Relaxed structures: I-4 Ni3P(110) on P213 CoSi(100)

2 cells of Ni3P(110) on 3 of CoSi(100), with [001] along [010]; the film is strained by +5.0% and +1.4% in the plane and −2.5% along its normal. The learned potential PET-MAD placed the film on the substrate, for up to three pairs of terminations. DFT then relaxed up to 6 Å on each side of the interface, with the rest of the substrate held and the rest of the film rigid, and the same atoms of each slab alone.

The interface (36 Co, 48 Ni, 16 P and 36 Si atoms), relaxed in r2SCAN+rVV10:
136
Lattice="4.3759 0 0 0 13.1276 0 0 0 38.4" pbc="T T F"
Si 2.671 2.561 7.317
Si 2.671 6.937 7.317
Si 2.671 11.313 7.317
Co 0.473 1.757 7.383
Co 0.473 6.132 7.383
Co 0.473 10.508 7.383
Si 0.418 3.941 7.96
Si 0.418 8.317 7.96
Si 0.418 12.693 7.96
Co 2.644 0.418 8.193
Co 2.644 4.793 8.193
Co 2.644 9.169 8.193
Si 3.968 1.772 9.459
Co 1.739 2.651 9.472
Si 3.968 6.148 9.459
Co 1.739 7.027 9.472
Si 3.968 10.524 9.459
Co 1.739 11.402 9.472
Si 1.769 0.405 10.273
Si 1.769 4.781 10.273
Si 1.769 9.157 10.273
Co 3.916 3.902 10.353
Co 3.916 8.278 10.353
Co 3.916 12.653 10.353
Co 0.455 1.722 11.605
Si 2.596 2.591 11.646
Co 0.455 6.098 11.605
Si 2.596 6.967 11.646
Co 0.455 10.474 11.605
Si 2.596 11.343 11.646
Co 2.644 0.456 12.506
Si 0.41 3.966 12.46
Co 2.644 4.831 12.506
Si 0.41 8.342 12.46
Co 2.644 9.207 12.506
Si 0.41 12.718 12.46
Si 3.966 1.778 13.828
Co 1.732 2.644 13.782
Si 3.966 6.154 13.828
Co 1.732 7.019 13.782
Si 3.966 10.53 13.828
Co 1.732 11.395 13.782
Si 1.769 0.406 14.645
Si 1.785 4.779 14.633
Si 1.776 9.166 14.637
Co 3.926 3.909 14.689
Co 3.925 8.294 14.683
Co 3.911 12.673 14.696
Co 0.445 1.708 15.985
Si 2.593 2.59 16.015
Co 0.477 6.083 15.961
Si 2.623 6.956 16.005
Co 0.445 10.476 15.98
Si 2.587 11.354 16.021
Si 0.424 3.949 16.822
Si 0.414 8.317 16.808
Co 2.663 9.215 16.838
Co 2.615 0.453 16.898
Co 2.671 4.811 16.86
Si 0.353 12.701 16.86
Co 1.711 2.647 18.148
Co 1.758 6.986 18.111
Co 1.68 11.398 18.144
Si 3.898 1.81 18.23
Si 4.01 6.084 18.261
Si 3.907 10.546 18.375
Si 1.675 9.221 18.833
Si 1.631 0.466 18.953
Si 1.752 4.849 18.983
Co 3.905 8.229 18.962
Co 3.975 3.916 19.085
Co 3.803 12.727 19.166
Ni 0.3 1.729 20.39
Ni 3.2 5.784 20.527
Ni 2.098 8.007 20.602
Ni 0.232 9.885 20.646
Ni 1.486 12.097 20.645
Ni 2.039 3.478 20.736
P 4.339 7.592 21.032
P 2.93 0.571 21.182
P 4.249 3.869 21.293
P 2.32 10.167 21.453
Ni 1.045 5.769 21.732
Ni 3.697 11.847 21.763
Ni 3.342 2.168 22.531
Ni 1.164 0.668 22.609
Ni 1.116 8.594 22.667
Ni 3.204 7.189 22.822
Ni 3.238 4.778 23.035
Ni 1.097 3.427 23.126
Ni 1.269 11.286 23.091
Ni 3.413 9.9 23.309
Ni 3.396 12.884 23.951
Ni 1.158 6.212 24.078
P 2.144 1.657 24.305
P 4.353 8.14 24.417
Ni 4.339 2.026 24.915
P 0.115 4.447 24.862
P 2.436 11.098 24.925
Ni 2.159 8.521 24.973
Ni 1.17 12.957 25.225
Ni 2.329 3.826 25.265
Ni 3.329 6.314 25.295
Ni 0.29 10.456 25.315
Ni 2.378 1.672 26.557
Ni 1.137 5.702 26.632
Ni 0.19 8.235 26.557
Ni 3.325 12.266 26.632
Ni 0.02 3.454 26.912
Ni 2.208 10.017 26.912
P 0.154 1.003 26.981
P 2.342 7.567 26.981
P 2.161 3.853 27.474
P 4.348 10.416 27.474
Ni 3.361 5.778 27.811
Ni 1.173 12.342 27.811
Ni 1.113 2.009 28.709
Ni 3.301 8.573 28.709
Ni 3.342 0.685 28.844
Ni 1.154 7.249 28.844
Ni 1.11 4.758 29.1
Ni 3.298 11.322 29.1
Ni 3.323 3.411 29.15
Ni 1.135 9.974 29.15
Ni 3.492 6.062 30.199
Ni 1.304 12.626 30.199
P 0.166 1.373 30.676
P 2.354 7.937 30.676
Ni 2.356 1.986 30.914
Ni 0.168 8.55 30.914
P 2.394 4.25 30.996
P 0.206 10.814 30.996
Ni 0.254 3.542 31.13
Ni 1.257 6.109 31.132
Ni 2.442 10.106 31.13
Ni 3.445 12.672 31.132

The strained slab of I-4 Ni3P(110) alone (48 Ni and 16 P atoms), relaxed in r2SCAN+rVV10:
64
Lattice="4.3759 0 0 0 13.1276 0 0 0 24" pbc="T T F"
Ni 0.253 1.952 6.834
Ni 3.441 5.936 6.806
Ni 2.441 8.516 6.833
Ni 1.252 12.5 6.805
P 2.395 1.228 6.941
P 0.207 7.792 6.941
Ni 2.37 3.486 7.02
Ni 0.182 10.05 7.02
P 0.182 4.127 7.229
P 2.37 10.69 7.228
Ni 1.312 5.998 7.72
Ni 3.5 12.561 7.72
Ni 1.117 0.73 8.848
Ni 3.317 2.086 8.796
Ni 3.305 7.294 8.848
Ni 1.129 8.65 8.796
Ni 3.339 4.801 9.078
Ni 1.151 11.365 9.077
Ni 1.109 3.451 9.182
Ni 3.296 10.014 9.181
Ni 1.222 6.197 10.119
Ni 3.409 12.761 10.119
P 2.221 1.546 10.48
P 0.034 8.109 10.48
P 0.171 4.433 10.922
P 2.359 10.996 10.921
Ni 0.071 1.988 11.02
Ni 2.26 8.552 11.02
Ni 2.396 3.796 11.318
Ni 3.368 6.299 11.35
Ni 0.208 10.36 11.318
Ni 1.179 12.862 11.35
Ni 2.402 1.643 12.624
Ni 0.214 8.206 12.624
Ni 1.161 5.673 12.698
Ni 3.349 12.237 12.698
P 0.178 0.974 13.048
Ni 0.044 3.425 12.979
P 2.366 7.538 13.048
Ni 2.232 9.988 12.979
P 2.185 3.824 13.541
P 4.373 10.387 13.541
Ni 3.386 5.749 13.877
Ni 1.198 12.313 13.877
Ni 1.137 1.98 14.775
Ni 3.325 8.544 14.775
Ni 3.366 0.656 14.911
Ni 1.178 7.22 14.911
Ni 3.348 3.382 15.217
Ni 1.134 4.729 15.166
Ni 1.16 9.945 15.217
Ni 3.322 11.293 15.166
Ni 3.516 6.033 16.265
Ni 1.328 12.597 16.265
P 0.19 1.344 16.742
P 2.378 7.908 16.742
Ni 2.38 1.957 16.981
Ni 0.192 8.521 16.981
P 2.418 4.221 17.063
P 0.23 10.785 17.063
Ni 0.278 3.513 17.196
Ni 1.281 6.08 17.198
Ni 2.466 10.077 17.196
Ni 3.469 12.643 17.198
